Relaxed surfaces of NiPt3Si4 (Pm)

Miller indices refer to the conventional cell with roughly a = 5.5 Å, b = 3.5 Å, c = 5.8 Å, beta = 90.2°. A slab's termination, or an adsorbate's site, needn't be the most stable one. Unless it was free, the lattice is the bulk crystal's, which may come from another functional.

A (011) slab (4 Ni, 12 Pt and 16 Si atoms), relaxed in r2SCAN with the first 12 atoms held:
32
Lattice="5.472 0 0 -0.0205 6.8885 0 0 0 25.4022" pbc="T T F"
Pt 2.703 0.066 11.013
Ni 5.457 3.538 11.03
Pt 2.712 4.057 11.341
Pt 5.453 0.699 11.392
Si 3.75 2.079 12.219
Si 4.534 5.416 12.155
Si 1.698 0.332 13.236
Si 0.897 3.689 13.183
Pt 2.682 5.136 14.05
Ni 5.457 1.72 14.066
Pt 2.712 2.238 14.377
Pt 5.432 5.769 14.429
Si 0.904 0.226 7.234
Si 1.715 3.744 7.266
Pt 2.704 1.68 8.145
Ni -0.012 5.146 8.215
Pt 2.645 5.734 8.281
Pt 0.017 2.383 8.358
Si 4.51 0.225 9.015
Si 3.725 3.765 9.089
Si 1.649 2.134 10.229
Si 0.952 5.486 10.186
Si 3.785 0.286 15.231
Si 4.478 3.632 15.185
Si 0.922 2.014 16.338
Si 1.692 5.529 16.351
Ni 5.394 0.05 17.003
Pt 2.734 3.459 17.108
Pt 2.73 0.616 17.293
Pt 5.424 4.161 17.29
Si 4.545 2.001 18.139
Si 3.669 5.5 18.198

A (11-1) slab (4 Ni, 12 Pt and 16 Si atoms), relaxed in r2SCAN with the first 14 atoms held:
32
Lattice="6.517 0 0 -1.9397 6.6098 0 0 0 24.5259" pbc="T T F"
Si 0.265 6.024 10.554
Pt 0.372 0.941 10.82
Si 4.403 1.729 10.985
Si 1.902 2.8 10.996
Pt -0.614 3.671 11.097
Si 4.098 5.317 11.323
Pt 1.695 4.999 12.102
Ni 2.677 1.068 12.424
Si 0.283 0.746 13.211
Pt 4.966 2.272 13.477
Si 2.481 3.06 13.642
Si -0.02 4.132 13.653
Pt 3.98 5.002 13.754
Si 4.115 0.039 13.98
Ni 4.281 5.372 7.78
Si 2.081 4.833 7.904
Si 6.199 0.906 8.095
Si 3.843 1.511 8.297
Pt 0.239 6.411 8.283
Pt 1.286 2.585 8.449
Si -0.518 4.111 8.623
Pt 3.622 3.617 9.516
Ni 2.657 6.345 9.809
Pt -0.182 6.312 14.69
Ni 0.746 2.402 14.984
Si 4.865 1.928 15.94
Pt 3.001 3.428 16.103
Si 0.556 4.348 16.272
Pt 2.175 6.181 16.288
Si 4.672 5.072 16.522
Si 2.363 1.219 16.715
Pt 0.095 0.73 16.944

A (001) slab (6 Ni, 18 Pt and 24 Si atoms), relaxed in r2SCAN with the first 22 atoms held:
48
Lattice="5.472 0 0 0 7.0791 0 0 0 30.9955" pbc="T T F"
Pt 2.732 0 11.436
Pt 2.732 3.54 11.436
Si 0.917 1.77 12.066
Si 0.917 5.309 12.066
Si 4.555 0 13.02
Si 4.555 3.54 13.02
Pt 2.703 1.77 13.753
Pt 2.703 5.309 13.753
Pt 5.453 1.77 14.49
Pt 5.453 5.309 14.49
Si 1.698 0 15.123
Si 1.698 3.54 15.123
Si 3.75 1.77 16.1
Si 3.75 5.309 16.1
Ni 5.457 0 16.74
Ni 5.457 3.54 16.74
Pt 2.712 0 17.345
Pt 2.712 3.54 17.345
Si 0.897 1.77 17.976
Si 0.897 5.309 17.976
Si 4.534 0 18.929
Si 4.534 3.54 18.929
Si 3.824 3.539 7.218
Si 4.6 7.078 7.207
Pt 2.811 1.473 8.092
Pt 2.81 5.605 8.091
Pt 0.013 2.086 8.398
Pt 0.012 4.993 8.399
Si 1.184 0 9.026
Si 1.834 3.539 9.12
Si 3.924 1.759 10.231
Si 3.922 5.32 10.231
Ni 5.445 0 10.941
Ni 5.459 3.54 10.889
Pt 2.665 1.77 19.61
Pt 2.712 5.312 19.693
Pt 5.471 5.308 20.323
Pt 5.404 1.769 20.362
Si 1.732 0.046 21.003
Si 1.732 3.495 21
Si 3.777 5.311 22.128
Si 4.545 1.769 22.634
Ni 0.102 3.872 22.605
Ni 0.102 6.746 22.605
Pt 2.74 0.264 23.131
Pt 2.741 3.279 23.126
Si 1.527 5.31 23.768
Si 1.027 1.772 23.995

A (210) slab (5 Ni, 15 Pt and 20 Si atoms), relaxed in r2SCAN with the first 16 atoms held:
40
Lattice="5.9096 0 0 0.019 8.9474 0 0 0 24.6773" pbc="T T F"
Pt 1.147 3.091 10.692
Pt 1.894 7.555 10.705
Si 2.521 5.103 10.983
Si 0.407 0.56 11.073
Si 5.376 6.988 11.439
Si 3.49 2.446 11.527
Ni 4.125 0.001 11.797
Pt 4.739 4.479 11.791
Pt 1.875 1.408 12.87
Pt 1.147 5.892 12.857
Si 2.521 7.904 13.148
Si 0.407 3.36 13.238
Si 5.357 0.841 13.604
Si 3.49 5.246 13.692
Ni 4.125 2.801 13.962
Pt 4.739 7.279 13.956
Si 5.149 1.262 7.241
Si 3.931 5.561 7.392
Pt 4.799 7.793 7.609
Ni 4.136 3.318 7.721
Pt 1.038 0.333 8.573
Pt 2.04 4.756 8.611
Si 2.396 2.282 8.676
Si 0.613 6.702 8.72
Si 5.543 4.282 9.138
Si 3.326 8.676 9.126
Pt 4.672 1.637 9.724
Ni 4.194 6.155 9.745
Pt 1.794 4.202 14.943
Pt 1.208 8.702 14.944
Si 2.598 1.706 15.426
Si 0.284 6.072 15.54
Si 5.233 3.622 15.975
Ni 3.984 5.548 15.979
Si 3.577 8.063 15.979
Pt 4.836 1.13 16.057
Pt 1.854 6.895 17.026
Pt 1.148 2.491 17.068
Si 0.72 0.111 17.432
Si 2.367 4.581 17.398
